Relaxed structures: amorphous Si27Te37Se36

A learned potential made each cell by melting and quenching, and DFT then relaxed it at 0 K.

A cell of the glass, with its volume free (36 Se, 27 Si and 37 Te atoms), relaxed in r2SCAN+rVV10:
100
Lattice="15.0335 0 0 0 15.0335 0 0 0 15.0335" pbc="T T T"
Si 15.003 9.584 0.09
Se 0.875 5.254 0.185
Si 14.252 3.659 0.448
Te 2.272 8.806 0.615
Te 10.959 13.851 0.824
Se 5.754 7.966 0.933
Te 14.857 1.249 1.032
Si 5.568 5.68 1.014
Te 8.961 0.629 1.343
Se 13.318 8.787 1.489
Te 7.963 5.151 1.691
Te 9.453 9.116 1.738
Te 3.487 11.052 1.775
Te 3.145 2.779 2.277
Te 13.102 4.857 2.277
Si 7.571 7.583 2.279
Te 11.245 2.794 2.436
Te 6.595 14.233 2.372
Si 13.2 1.231 2.934
Te 3.919 5.356 2.892
Te 12.379 13.886 3.226
Te 8.893 11.428 3.382
Si 13.979 9.18 3.627
Se 1.885 14.54 3.841
Se 10.684 6.427 4.036
Se 0.61 10.708 3.964
Te 5.098 12.312 4.305
Se 6.968 7.948 4.484
Te 7.276 0.694 4.638
Se 14.871 7.373 4.689
Se 14.197 2.038 4.867
Se 12.23 10.038 4.86
Si 8.589 9.514 5.01
Si 10.657 8.395 5.213
Si 3.584 13.956 5.291
Si 0.494 0.286 5.493
Te 9.289 13.666 5.522
Si 1.029 9.12 5.581
Te 1.752 4.422 5.74
Se 3.199 8.569 5.939
Te 4.84 1.053 6
Te 7.715 4.879 6.116
Si 10.138 5.582 6.113
Te 14.187 13.328 6.293
Te 11.241 3.408 6.772
Te 4.04 4.935 7.135
Se 1.774 1.253 7.187
Te 7.538 10.176 7.194
Se 2.894 12.806 7.154
Se 10.68 7.459 7.322
Te 8.681 2.655 7.563
Si 8.556 12.409 7.593
Te 0.117 5.492 7.704
Se 0.451 9.863 7.68
Si 2.584 9.171 8.076
Si 1.856 14.358 8.484
Se 4.274 10.464 8.935
Se 10.476 12.258 8.896
Te 14.462 13.893 8.975
Te 7.017 13.686 9.129
Se 3.406 3.603 9.229
Se 6.144 7.006 9.371
Si 1.221 4.252 9.615
Se 2.515 7.638 9.77
Si 4.58 8.526 10.109
Se 0.051 2.36 10.223
Te 10.127 5.175 10.248
Si 9.246 13.573 10.311
Se 3.218 14.833 10.301
Se 12.432 8.156 10.363
Te 10.389 0.793 10.545
Se 8.961 8.957 10.842
Se 6.952 2.96 10.902
Si 7.096 7.749 11.303
Se 13.339 11.497 11.297
Si 10.537 7.381 11.4
Se 0.96 5.453 11.56
Si 8.377 4.464 11.901
Si 8.466 1.603 11.982
Se 2.031 11.521 11.978
Si 2.238 13.797 12.095
Si 0.192 3.418 12.239
Se 5.419 9.06 12.155
Si 12.988 9.434 12.171
Se 0.03 14.412 12.354
Si 14.988 12.154 12.71
Te 8.908 12.701 12.679
Te 7.04 14.722 12.797
Se 7.444 6.227 12.972
Se 14.82 8.482 13.119
Te 12.971 3.448 13.307
Se 1.891 2.27 13.363
Se 9.2 3.108 13.562
Se 10.875 7.245 13.671
Te 11.137 9.789 13.776
Te 4.594 4.73 13.928
Te 3.48 14.511 14.201
Te 4.923 12.225 14.784
Se 14.59 11.845 14.943
Si 2.565 3.745 15.022

A cell of the glass, with its volume free (36 Se, 27 Si and 37 Te atoms), relaxed in r2SCAN+rVV10:
100
Lattice="15.0635 0 0 0 15.0635 0 0 0 15.0635" pbc="T T T"
Se 11.565 12.26 0.139
Si 11.387 14.512 0.361
Te 1.794 0.085 0.777
Te 5.698 13.904 0.831
Se 9.455 0.193 1.378
Te 14.077 6.83 1.381
Se 11.952 3.459 1.539
Se 8.183 11.334 1.545
Se 13.218 14.869 1.658
Se 10.976 8.837 1.823
Se 0.325 3.072 2.031
Si 12.739 12.631 2.099
Te 7.144 7.644 2.183
Se 14.329 11.069 2.167
Te 7.726 3.835 2.338
Te 3.59 5.765 2.28
Si 13.727 4.618 2.447
Te 3.675 1.515 2.477
Si 8.91 9.372 2.598
Te 5.225 9.961 2.567
Te 3.823 12.623 2.756
Si 2.314 3.638 2.965
Si 11.274 3.776 3.71
Te 9.374 5.428 3.849
Te 3.046 9.208 4.098
Te 11.349 12.926 4.144
Te 5.953 3.025 4.28
Se 13.103 4.801 4.648
Si 4.442 5.095 4.597
Te 13.994 9.876 4.568
Te 10.715 1.605 4.844
Te 9.417 9.337 5.061
Si 11.596 10.655 5.142
Si 4.404 12.655 5.261
Te 2.315 4.056 5.474
Te 7.556 14.815 5.764
Se 5.474 6.566 6.017
Te 6.75 12.188 5.983
Se 3.606 14.623 6.132
Se 3.404 10.782 6.151
Si 5.538 0.267 7.174
Te 10.587 3.091 7.162
Se 14.83 12.758 7.161
Se 14.428 1.469 7.369
Se 11.336 11.141 7.379
Te 14.682 9.041 7.525
Se 5.406 2.533 7.554
Te 3.409 6.775 7.656
Te 14.91 5.241 8.036
Si 13.485 11.19 8.144
Te 11.122 6.711 8.183
Si 12.371 1.774 8.329
Si 13.994 14.514 8.359
Se 11.714 14.638 8.49
Si 13.547 7.083 8.747
Se 5.601 14.567 9.345
Si 5.216 1.737 9.68
Si 4.124 7.782 9.884
Te 10.344 8.783 9.879
Se 4.975 9.926 10.169
Se 3.097 2.358 10.286
Se 13.009 11.526 10.359
Se 15.051 14.72 10.377
Se 1.941 7.726 10.546
Te 12.356 2.859 10.624
Se 6.957 2.788 10.744
Te 7.891 7.398 10.687
Se 1.749 11.371 10.798
Te 8.187 11.665 10.75
Se 13.774 7.564 10.987
Te 14.928 3.674 11.075
Si 14.903 12.585 11.114
Si 6.883 9.621 11.417
Te 5.222 6.155 11.532
Si 11.659 7.621 11.781
Se 3.689 14.517 12.334
Si 2.962 1.637 12.467
Te 10.684 5.44 12.526
Si 2.165 7.538 12.834
Si 6.616 2.114 12.903
Se 9.511 12.025 12.952
Si 1.48 11.167 13.059
Te 7.186 14.7 13.148
Te 0.598 1.893 13.271
Se 11.214 0.509 13.411
Se 4.377 7.628 13.449
Se 14.774 12.566 13.398
Se 11.995 9.07 13.491
Se 6.566 9.856 13.688
Te 1.714 5.318 13.851
Se 0.891 9.09 13.9
Te 4.542 2.947 13.994
Se 8.405 3.004 14.033
Te 14.035 5.495 14.001
Si 9.129 0.843 14.287
Se 3.262 11.607 14.402
Te 8.942 6.512 14.515
Si 8.611 10.502 14.472
Si 3.542 13.895 14.533
Si 10.142 8.711 14.772

A cell of the glass, with its volume free (36 Se, 27 Si and 37 Te atoms), relaxed in r2SCAN+rVV10:
100
Lattice="15.046 0 0 0 15.046 0 0 0 15.046" pbc="T T T"
Te 2.802 6.707 0.127
Te 6.006 4.782 0.229
Si 4.714 2.573 0.278
Te 0.223 5.837 0.45
Si 7.619 9.668 0.465
Se 12.452 13.929 0.487
Te 11.019 5.889 0.73
Te 0.983 1.83 1.217
Se 5.789 10.617 1.452
Te 1.283 14.175 1.652
Te 12.097 8.136 2.102
Se 8.663 8.782 2.284
Se 9.858 0.714 2.475
Te 3.921 2.271 2.617
Se 2.368 9.324 2.632
Si 12.465 12.957 2.564
Se 10.384 12.011 2.739
Te 14.006 10.943 2.762
Te 12.802 3.178 2.885
Te 14.325 6.756 2.898
Se 6.958 13.605 3.13
Si 6.65 9.414 3.208
Te 6.439 3.279 3.495
Se 5.615 7.378 3.512
Si 9.203 13.83 3.491
Si 11.651 1.113 3.828
Se 2.537 5.762 3.884
Te 9.47 5.079 4.053
Si 3.45 7.877 4.067
Se 3.82 12.284 4.11
Se 12.991 14.368 4.298
Si 2.353 10.57 4.545
Si 11.519 3.895 4.931
Te 0.112 11.505 5.246
Si 7.16 12.865 5.284
Se 2.675 0.204 5.353
Te 0.55 3.012 5.488
Te 6.912 10.354 5.515
Se 9.232 13.735 5.773
Se 11.041 1.871 5.896
Se 10.678 8.577 5.872
Si 2.2 4.88 5.988
Se 3.208 9.035 6.011
Te 5.934 2.555 6.08
Si 3.733 13.392 6.113
Te 8.555 5.228 6.65
Te 12.747 5.257 6.653
Se 5.845 13.789 6.924
Si 1.752 1.425 7.032
Si 10.629 6.561 7.008
Si 4.098 3.987 7.071
Se 1.112 6.306 7.412
Se 2.547 12.17 7.656
Si 10.692 9.202 8.039
Se 0.266 0.194 8.271
Se 9.176 10.855 8.344
Se 12.535 12.463 8.337
Te 4.937 5.956 8.383
Se 3.106 2.478 8.544
Te 13.153 9.974 8.566
Si 2.613 6.598 9.137
Se 9.625 14.372 9.147
Se 10.535 7.266 9.204
Si 1.707 13.7 9.202
Si 10.535 12.321 9.441
Te 2.666 9.056 9.616
Te 10.4 3.14 10.397
Te 14.121 6.466 10.44
Se 0.415 12.258 10.4
Te 13.016 2.412 10.747
Te 3.402 14.864 10.667
Se 6.976 1.078 10.816
Si 8.482 14.431 11.148
Te 13.454 8.968 11.23
Se 8.253 9.07 11.176
Te 1.709 5.523 11.259
Se 7.253 12.499 11.42
Se 7.541 5.733 11.54
Te 4.234 3.689 11.592
Se 10.966 11.678 11.596
Te 4.385 8.733 11.727
Si 8.828 11.026 12.203
Si 0.949 12.966 12.516
Si 9.746 2.081 12.613
Te 3.442 12.99 12.696
Si 7.41 2.177 12.828
Si 6.313 4.264 12.828
Si 8.305 7.468 12.826
Se 9.987 14.843 12.802
Te 13.26 3.943 12.989
Se 14.911 14.911 13.031
Te 10.733 7.284 13.424
Te 2.767 9.164 13.875
Te 2.575 2.477 13.957
Se 0.014 11.554 14.052
Se 6.646 8.012 14.29
Te 11.316 2.655 14.514
Se 9.125 11.063 14.477
Te 6.48 0.818 14.735
Si 14.633 13.657 14.934

A cell of the glass, with its volume free (36 Se, 27 Si and 37 Te atoms), relaxed in r2SCAN+rVV10:
100
Lattice="15.201 0 0 0 15.201 0 0 0 15.201" pbc="T T T"
Si 3.753 1.259 0.09
Si 9.779 13.763 0.084
Se 9.608 6.904 0.249
Te 13.687 14.588 0.186
Te 6.863 9.116 0.342
Si 11.879 6.883 0.446
Te 0.494 7.268 0.577
Te 5.589 14.825 0.653
Si 4.4 8.872 0.753
Se 1.735 0.505 0.904
Se 10.128 0.635 0.999
Si 14.32 9.384 0.979
Se 3.861 3.244 1.281
Se 3.378 10.651 1.735
Se 8.363 12.865 1.676
Te 15.04 3.856 2.087
Si 1.927 2.41 2.188
Se 4.471 7.19 2.359
Si 9.819 7.513 2.461
Si 6.555 8.168 2.671
Si 9.095 14.763 2.727
Se 9.982 9.75 2.797
Te 14.036 14.489 2.928
Te 12.122 6.533 2.963
Te 0.43 12.288 3.307
Se 7.532 1.068 3.426
Te 13.953 10.094 3.385
Se 7.985 6.578 3.492
Se 11.796 2.303 3.699
Si 4.19 10.409 3.885
Se 6.418 9.94 4.126
Se 4.139 12.673 4.283
Se 10.385 13.93 4.405
Si 0.073 3.734 4.59
Te 2.062 2.208 4.702
Te 2.87 8.586 5.072
Si 11.169 0.707 5.23
Si 13.273 2.76 5.423
Se 6.754 3.513 5.444
Te 9.628 9.75 5.409
Se 0.299 5.808 5.597
Si 7.741 1.48 5.68
Si 3.618 13.35 6.403
Se 4.353 0.305 6.486
Te 13.348 0.438 6.47
Te 1.132 13.75 6.521
Te 11.44 8.195 6.608
Se 9.754 1.605 6.781
Te 1.771 9.992 7.184
Te 12.325 4.226 7.256
Te 12.079 12.416 7.305
Te 6.747 15.132 7.326
Se 4.132 3.931 7.438
Se 7.52 6.249 7.536
Si 6.411 4.245 7.598
Si 14.646 5.101 7.618
Se 5.47 8.731 7.676
Te 13.212 10.054 7.916
Se 4.712 12.439 8.174
Si 3.966 10.297 8.394
Se 8.775 10.906 8.367
Se 0.752 3.423 8.503
Se 14.116 6.78 9.099
Te 1.479 14.617 9.108
Si 2.731 4.502 9.154
Se 2.604 6.779 9.151
Si 10.423 12.263 9.223
Se 7.386 3.342 9.452
Si 7.897 5.591 9.697
Se 9.519 14.295 9.795
Si 5.978 8.762 9.905
Te 0.933 12.099 10.188
Te 10.289 6.036 10.328
Te 8.334 9.394 10.406
Si 0.759 6.867 10.494
Te 13.718 0.097 10.702
Se 4.211 10.022 10.675
Te 10.876 3.445 11.07
Te 6.143 6.638 11.245
Si 2.732 3.793 11.41
Te 11.559 11.599 11.364
Te 0.197 9.002 11.724
Te 4.922 13.583 11.664
Se 2.043 1.64 11.787
Si 10.444 13.82 11.834
Se 5.796 0.729 11.981
Te 0.812 5.148 12.303
Te 15.12 13.538 12.354
Se 11.801 0.338 12.464
Se 4.575 3.938 12.753
Si 4.003 1.713 12.974
Se 8.664 13.752 13.299
Te 10.535 3.7 13.763
Se 3.592 8.516 13.836
Si 1.32 8.846 14.001
Te 12.883 5.095 14.208
Te 4.247 12.999 14.357
Te 0.508 11.075 14.881
Se 12.397 9.026 14.986
Te 11.953 12.481 15.171

A cell of the glass, with its volume free (36 Se, 27 Si and 37 Te atoms), relaxed in r2SCAN+rVV10:
100
Lattice="15.2609 0 0 0 15.2609 0 0 0 15.2609" pbc="T T T"
Si 6.295 7.348 0.136
Se 8.082 11.291 0.236
Si 9.008 9.211 0.321
Si 0.546 12.291 0.377
Te 14.774 0.688 0.545
Se 14.422 10.454 0.484
Te 1.697 3.758 0.807
Se 1.684 7.802 0.779
Se 4.735 5.885 0.905
Se 11.086 8.991 1.289
Se 8.942 2.372 1.594
Se 7.537 8.216 1.799
Se 10.67 12.67 2.271
Te 3.554 14.038 2.312
Te 0.87 13.502 2.599
Te 13.724 7.183 3.041
Si 10.849 10.488 2.99
Te 12.522 3.207 3.132
Se 7.217 14.561 3.158
Si 7.683 1.534 3.309
Te 5.453 2.724 3.278
Si 10.036 3.257 3.434
Te 9.704 5.713 3.901
Si 12.192 5.501 4.133
Se 12.904 14.88 4.107
Si 11.709 12.946 4.285
Te 12.946 10.74 4.375
Te 4.505 12.4 4.415
Te 5.494 6.652 4.453
Te 8.918 9.783 4.474
Te 3.8 8.795 4.579
Te 1.587 5.277 5
Si 5.858 14.429 5.011
Se 9.052 1.972 5.077
Si 14.758 6.662 5.297
Te 4.702 1.354 5.554
Se 10.138 13.43 5.906
Si 2.467 7.35 6.131
Se 12.948 5.671 6.303
Si 13.716 15.008 6.25
Si 9.399 11.325 6.406
Te 0.98 15.042 6.457
Te 0.342 8.594 6.685
Si 5.707 6.513 6.941
Se 6.563 4.399 7.008
Se 12.823 1.687 7.076
Te 6.938 14.366 7.294
Se 13.23 13.137 7.48
Te 7.178 11.623 7.605
Te 11.077 9.994 7.739
Se 3.697 6.875 8.014
Te 9.462 6.858 8.132
Te 7.075 8.202 8.236
Si 15.21 13.839 8.425
Se 0.825 3.099 8.562
Se 9.766 3.273 8.611
Si 8.099 4.836 8.666
Te 3.656 13.452 8.818
Si 14.125 1.937 8.947
Te 1.347 11.988 9.353
Te 10.2 14.918 9.788
Se 6.726 1.587 9.899
Se 11.026 11.377 9.897
Se 14.64 0.028 10.134
Si 8.989 1.795 10.184
Se 0.598 6.338 10.263
Te 12.988 3.524 10.536
Si 0.183 4.091 10.519
Se 6.967 5.282 10.61
Te 3.333 0.166 10.688
Te 12.287 7.96 11.216
Si 6.964 3.181 11.518
Si 10.626 9.803 11.479
Se 8.488 8.987 11.664
Te 7.548 12.42 11.813
Te 11.716 14.778 12.074
Se 1.413 3.053 12.156
Se 9.038 2.629 12.327
Si 0.932 6.839 12.468
Se 0.688 9.109 12.554
Se 5.198 3.485 12.897
Se 3.063 6.177 12.851
Te 3.958 14.048 12.982
Te 11.17 6.546 13.311
Se 11.148 10.941 13.38
Te 6.635 14.585 13.395
Si 9.062 7.877 13.59
Si 9.208 12.154 13.67
Se 14.587 5.836 13.769
Te 14.929 13.909 13.907
Si 0.238 3.747 14.008
Se 7.619 6.162 13.977
Te 10.011 14.5 14.233
Se 13.63 2.451 14.311
Se 5.004 8.931 14.359
Si 3.512 7.252 14.802
Si 1.021 9.566 14.775
Se 2.486 11.317 14.942
Te 5.487 2.129 15.073
Te 2.807 1.333 15.161

A cell of the glass, with its volume free (36 Se, 27 Si and 37 Te atoms), relaxed in r2SCAN+rVV10:
100
Lattice="15.0312 0 0 0 15.0312 0 0 0 15.0312" pbc="T T T"
Te 12.074 6.834 0.243
Te 3.018 11.251 0.377
Si 13.234 14.45 0.459
Te 9.36 6.576 0.713
Te 3.962 7.322 0.731
Si 4.908 1.763 0.965
Se 11.612 12.971 1.035
Se 1.021 4.639 1.319
Si 3.169 3.96 1.668
Te 0.507 10.745 1.712
Se 7.047 2.03 1.773
Te 7.338 9.208 2.138
Se 8.383 13.556 2.118
Se 14.519 0.162 2.207
Se 10.979 1.546 2.17
Si 10.468 14.352 2.482
Se 3.331 1.911 2.667
Te 4.801 13.823 2.698
Te 4.42 5.72 2.936
Si 6.963 0.082 3.024
Te 13.611 7.903 3.421
Si 12.758 0.825 3.501
Te 9.522 9.709 3.746
Si 1.153 10.58 4.108
Te 5.733 11.675 4.141
Se 9.481 5.639 4.356
Se 2.626 8.807 4.412
Te 13.451 5.321 4.462
Se 1.83 12.672 4.748
Te 11.489 14.047 4.748
Se 7.46 0.814 5.129
Se 5.819 8.48 5.158
Si 14.377 9.542 5.176
Si 9.353 7.741 5.325
Te 13.649 2.141 5.447
Se 12.55 10.842 5.709
Si 3.867 12.329 5.712
Si 11.285 5.578 5.807
Te 1.436 4.576 6.257
Si 3.898 8.93 6.341
Te 11.014 1.885 6.383
Si 7.39 7.624 6.612
Se 4.16 14.416 6.602
Se 11.151 7.661 6.746
Si 6.428 14.589 6.764
Te 7.216 5.138 7.054
Se 0.132 9.109 7.293
Te 3.305 2.792 7.427
Se 7.313 12.579 7.431
Se 3.87 10.906 7.479
Se 11.106 4.185 7.584
Si 13.651 10.804 7.696
Se 14.421 12.972 7.732
Te 9.66 13.464 7.922
Te 3.561 7.2 8.148
Te 0.02 5.113 8.533
Te 6.735 1.306 8.554
Se 7.356 8.787 8.565
Te 14.121 2.612 9.24
Si 5.755 7.383 9.421
Si 8.635 0.005 9.58
Se 6.567 5.26 9.553
Se 1.904 14.712 9.631
Te 12.234 10.218 9.66
Si 0.008 13.462 9.866
Te 3.188 3.277 10.086
Si 1.199 1.734 10.403
Te 10.23 1.746 10.393
Se 13.271 14.655 10.718
Se 0.872 8.46 10.866
Se 4.299 10.255 11.027
Se 8.072 11.389 11.106
Se 0.733 11.721 11.142
Si 14.21 10.001 11.181
Si 7.808 13.663 11.318
Se 5.49 13.76 11.319
Te 13.176 5.863 11.615
Te 5.417 8.102 11.824
Te 9.685 7.875 11.926
Si 5.923 11.565 11.941
Te 6.594 2.445 12.301
Si 0.281 6.897 12.421
Si 8.958 1.673 12.572
Se 0.886 1.624 12.698
Si 14.147 0.177 12.76
Se 2.045 5.478 12.757
Si 11.932 7.713 12.869
Se 13.067 9.776 13.156
Te 8.989 14.328 13.436
Te 10.078 3.497 13.924
Te 7.647 4.759 13.879
Se 14.51 13.279 13.994
Se 12.593 1.154 14.12
Te 6.061 11.313 14.413
Te 2.628 13.848 14.364
Se 0.197 7.826 14.542
Te 5.279 14.701 14.545
Te 8.601 8.979 14.556
Se 4.217 3.498 14.699
Si 1.791 6.248 14.925
